Relaxed surfaces of W2Os3Ru3 (P-3m1)

Miller indices refer to the conventional cell with roughly a = 5.5 Å, c = 8.7 Å. A slab's termination, or an adsorbate's site, needn't be the most stable one. Unless it was free, the lattice is the bulk crystal's, which may come from another functional.

A (0001) slab (6 Os, 6 Ru and 4 W atoms), relaxed in RPBE:
16
Lattice="5.5488 0 0 -2.7744 4.8054 0 0 0 21.3624" pbc="T T F"
Ru 1.391 0.803 7.432
Ru 4.157 0.803 7.432
Ru 2.774 3.199 7.432
W 0 3.204 7.515
W 2.774 1.602 9.494
Os 0 1.617 9.554
Os -1.374 3.997 9.554
Os 1.374 3.997 9.554
Os 1.401 0.809 11.808
Os 4.148 0.809 11.808
Os 2.774 3.188 11.808
W 0 3.204 11.868
W 2.774 1.602 13.848
Ru 0 1.607 13.931
Ru -1.383 4.002 13.931
Ru 1.383 4.002 13.931

A (0001) slab with N added as an adsorbate (1 N, 18 Os, 18 Ru and 12 W atoms), relaxed in RPBE with the first 24 atoms held:
49
Lattice="0 9.6107 0 -8.3231 4.8054 0 0 0 21.3624" pbc="T T F"
Ru -1.391 0.803 6.182
Ru -2.774 3.199 6.182
Ru -6.932 5.609 6.182
Ru -4.166 5.609 6.182
Ru -1.383 5.609 6.182
Ru -5.549 8.004 6.182
Ru 0 8.004 6.182
Ru -6.94 10.414 6.182
Ru -4.157 10.414 6.182
W -5.549 3.204 6.265
W 0 3.204 6.265
W -2.774 8.009 6.265
W -2.774 1.602 8.244
W -5.549 6.407 8.244
W 0 6.407 8.244
Os 0 1.617 8.304
Os -6.923 3.997 8.304
Os -4.175 3.997 8.304
Os -1.374 3.997 8.304
Os -2.774 6.423 8.304
Os -6.949 8.802 8.304
Os -4.148 8.802 8.304
Os -1.401 8.802 8.304
Os -5.549 11.228 8.304
Os -4.162 5.606 10.548
Os 0 8.008 10.548
Os -4.161 10.412 10.548
Os -1.397 0.81 10.555
W -5.549 3.204 10.602
Os -2.771 3.191 10.555
W 0 3.204 10.569
Os -6.927 5.615 10.555
Os -1.375 5.61 10.555
Os -5.552 7.996 10.555
W -2.775 8.009 10.602
Os -6.948 10.415 10.555
W -5.479 6.367 12.587
W 0 6.488 12.587
W -2.845 11.172 12.587
Ru 0 1.57 12.737
Ru -6.919 4.014 12.682
Ru -4.163 3.984 12.682
Ru -1.415 4.02 12.737
Ru -2.758 6.418 12.682
Ru -6.909 8.825 12.737
Ru -4.161 8.79 12.682
Ru -1.405 8.819 12.682
Ru -5.566 11.223 12.682
N 0 3.203 13.749

A (0001) slab with N added as an adsorbate (1 N, 18 Os, 18 Ru and 12 W atoms), relaxed in RPBE with the first 24 atoms held:
49
Lattice="0 9.6107 0 -8.3231 4.8054 0 0 0 21.3624" pbc="T T F"
Ru -1.391 0.803 6.182
Ru -2.774 3.199 6.182
Ru -6.932 5.609 6.182
Ru -4.166 5.609 6.182
Ru -1.383 5.609 6.182
Ru -5.549 8.004 6.182
Ru 0 8.004 6.182
Ru -6.94 10.414 6.182
Ru -4.157 10.414 6.182
W -5.549 3.204 6.265
W 0 3.204 6.265
W -2.774 8.009 6.265
W -2.774 1.602 8.244
W -5.549 6.407 8.244
W 0 6.407 8.244
Os 0 1.617 8.304
Os -6.923 3.997 8.304
Os -4.175 3.997 8.304
Os -1.374 3.997 8.304
Os -2.774 6.423 8.304
Os -6.949 8.802 8.304
Os -4.148 8.802 8.304
Os -1.401 8.802 8.304
Os -5.549 11.228 8.304
Os -1.401 0.81 10.548
Os -6.926 5.614 10.547
Os -1.382 5.609 10.546
Os -5.548 7.992 10.548
Os -0.005 8.007 10.549
Os -6.94 10.409 10.549
Os -4.15 10.416 10.547
Os -2.774 3.198 10.566
Os -4.166 5.61 10.566
W -8.313 8.018 10.602
W -2.762 8.013 10.602
W -5.552 12.813 10.611
W -5.56 6.399 12.595
W -2.787 11.207 12.595
Ru -6.93 4.012 12.686
Ru -4.214 3.974 12.681
Ru -1.385 3.953 12.729
Ru -8.322 6.432 12.672
Ru -2.818 6.435 12.729
Ru -6.882 8.763 12.675
Ru -4.14 8.799 12.672
Ru -1.401 8.88 12.675
Ru -5.539 11.214 12.686
W -8.236 11.263 12.65
N -1.325 5.642 13.73

A (0001) slab with O added as an adsorbate (1 O, 18 Os, 18 Ru and 12 W atoms), relaxed in RPBE with the first 24 atoms held:
49
Lattice="0 9.6107 0 -8.3231 4.8054 0 0 0 21.3624" pbc="T T F"
Ru -1.391 0.803 6.182
Ru -2.774 3.199 6.182
Ru -6.932 5.609 6.182
Ru -4.166 5.609 6.182
Ru -1.383 5.609 6.182
Ru -5.549 8.004 6.182
Ru 0 8.004 6.182
Ru -6.94 10.414 6.182
Ru -4.157 10.414 6.182
W -5.549 3.204 6.265
W 0 3.204 6.265
W -2.774 8.009 6.265
W -2.774 1.602 8.244
W -5.549 6.407 8.244
W 0 6.407 8.244
Os 0 1.617 8.304
Os -6.923 3.997 8.304
Os -4.175 3.997 8.304
Os -1.374 3.997 8.304
Os -2.774 6.423 8.304
Os -6.949 8.802 8.304
Os -4.148 8.802 8.304
Os -1.401 8.802 8.304
Os -5.549 11.228 8.304
Os -1.391 0.803 10.546
Os -4.176 5.613 10.547
Os -1.376 5.616 10.548
Os -5.551 7.995 10.548
Os -6.949 10.421 10.547
W -5.545 3.201 10.605
Os -2.774 3.199 10.552
W -0.007 3.201 10.61
Os -6.934 5.616 10.571
W -2.776 8.017 10.61
Os -0.008 8.002 10.571
Os -4.158 10.414 10.552
W -2.851 1.646 12.64
W -5.553 6.403 12.593
W -8.321 11.218 12.593
Ru -6.885 3.975 12.679
Ru -4.162 4 12.685
Ru -1.368 4.062 12.671
Ru -8.273 6.437 12.725
Ru -2.767 6.427 12.666
Ru -6.949 8.793 12.666
Ru -4.202 8.764 12.671
Ru -1.388 8.751 12.725
Ru -5.545 11.215 12.685
O -1.518 0.877 13.866

A (0001) slab with O added as an adsorbate (1 O, 18 Os, 18 Ru and 12 W atoms), relaxed in RPBE with the first 24 atoms held:
49
Lattice="0 9.6107 0 -8.3231 4.8054 0 0 0 21.3624" pbc="T T F"
Ru -1.391 0.803 6.182
Ru -2.774 3.199 6.182
Ru -6.932 5.609 6.182
Ru -4.166 5.609 6.182
Ru -1.383 5.609 6.182
Ru -5.549 8.004 6.182
Ru 0 8.004 6.182
Ru -6.94 10.414 6.182
Ru -4.157 10.414 6.182
W -5.549 3.204 6.265
W 0 3.204 6.265
W -2.774 8.009 6.265
W -2.774 1.602 8.244
W -5.549 6.407 8.244
W 0 6.407 8.244
Os 0 1.617 8.304
Os -6.923 3.997 8.304
Os -4.175 3.997 8.304
Os -1.374 3.997 8.304
Os -2.774 6.423 8.304
Os -6.949 8.802 8.304
Os -4.148 8.802 8.304
Os -1.401 8.802 8.304
Os -5.549 11.228 8.304
Os -1.393 0.804 10.522
Os -6.924 5.616 10.547
Os -4.172 5.606 10.545
Os -1.37 5.612 10.548
Os -5.545 7.991 10.548
Os -0.002 7.994 10.547
Os -6.941 10.421 10.545
W -5.556 3.208 10.619
Os -2.774 3.19 10.569
W -0.002 3.205 10.608
W -2.776 8.01 10.608
Os -4.15 10.418 10.569
W -5.536 6.383 12.585
W -8.296 11.214 12.585
W -2.81 1.622 12.695
Ru -0.012 1.615 12.666
Ru -6.979 4.03 12.683
Ru -4.191 4.017 12.73
Ru -1.349 4.031 12.671
Ru -2.767 6.404 12.665
Ru -6.93 8.805 12.665
Ru -4.165 8.763 12.671
Ru -1.404 8.814 12.666
Ru -5.574 11.232 12.73
O -4.013 2.317 14.063
